Relaxed structures: Si/Si0.28125Ge0.71875 on Si0.5Ge0.5(001)

Each layer is strained to the substrate's lattice, and an alloy is one quasirandom cell.

A superlattice of the two layers (Ge33Si63), relaxed in r2SCAN:
96
Lattice="7.8362 0 0 0 7.8362 0 0 0 32.885" pbc="T T T"
Si 3.914 0.008 0.696
Si 0.004 3.935 0.655
Si 3.914 3.91 0.666
Si 0.003 7.818 0.662
Si 5.884 0.004 2.005
Si 1.957 3.92 2.001
Si 5.879 3.914 1.992
Si 1.952 7.834 2.013
Si 1.953 1.961 3.342
Si 5.883 1.962 3.341
Si 1.959 5.874 3.346
Si 5.877 5.874 3.334
Si 0 1.961 4.683
Si 3.918 1.96 4.673
Si 3.92 5.875 4.677
Si 7.834 5.874 4.678
Si 3.919 0.001 6.012
Si 3.919 3.917 6.014
Si 7.835 3.919 6.018
Si 7.835 7.835 6.015
Si 1.96 0 7.351
Si 5.876 0 7.352
Si 1.959 3.918 7.352
Si 5.877 3.918 7.353
Si 1.959 1.959 8.689
Si 5.877 1.96 8.69
Si 1.959 5.876 8.689
Si 5.877 5.876 8.689
Si -0.001 1.958 10.027
Si 3.919 1.962 10.027
Si 0 5.877 10.027
Si 3.918 5.874 10.026
Si 0 0 11.366
Si -0.001 3.918 11.364
Si 3.919 3.919 11.371
Si 3.919 7.835 11.355
Si 1.966 0 12.694
Si 1.954 3.918 12.705
Si 5.882 3.92 12.708
Si 5.87 7.834 12.697
Si 1.962 1.953 14.037
Si 5.874 1.953 14.036
Si 1.959 5.883 14.036
Si 5.877 5.883 14.046
Si 7.835 1.925 15.363
Si 3.919 1.975 15.377
Si 0.005 5.911 15.375
Si 3.913 5.862 15.377
Si 0.005 0.007 16.749
Ge 0.003 3.912 16.704
Si 3.915 3.919 16.718
Ge 3.914 0 16.76
Si 1.93 0.023 18.128
Ge 1.98 3.893 18.127
Ge 5.856 3.922 18.115
Si 5.906 7.834 18.106
Si 1.957 1.933 19.505
Ge 5.878 1.925 19.512
Ge 1.93 5.904 19.518
Ge 5.907 5.912 19.528
Ge 0.031 1.949 20.921
Ge 3.886 1.941 20.92
Si 0.006 5.886 20.931
Ge 3.913 5.894 20.929
Ge 0.004 3.948 22.32
Ge 3.914 3.921 22.344
Ge 0.032 7.805 22.357
Ge 3.887 7.832 22.38
Ge 1.95 3.934 23.775
Ge 5.887 3.93 23.771
Si 1.959 7.821 23.776
Ge 5.878 7.825 23.772
Ge 1.955 1.928 25.156
Ge 5.882 1.955 25.183
Ge 1.959 5.91 25.213
Ge 5.877 5.882 25.239
Ge 0.007 1.92 26.607
Ge 3.912 1.974 26.605
Si 0.01 5.915 26.612
Si 3.908 5.867 26.611
Ge 0.012 3.943 27.961
Si 3.906 3.947 27.966
Si 0.005 7.812 28.015
Ge 3.914 7.808 28.021
Si 1.931 0.011 29.389
Ge 1.983 3.905 29.389
Ge 5.853 3.933 29.353
Si 5.906 7.823 29.366
Ge 5.877 1.934 30.745
Si 1.958 1.932 30.75
Ge 1.933 5.905 30.795
Ge 5.904 5.903 30.79
Ge 3.891 1.944 32.166
Ge 0.026 1.957 32.164
Si 0 5.879 32.202
Ge 3.919 5.892 32.206
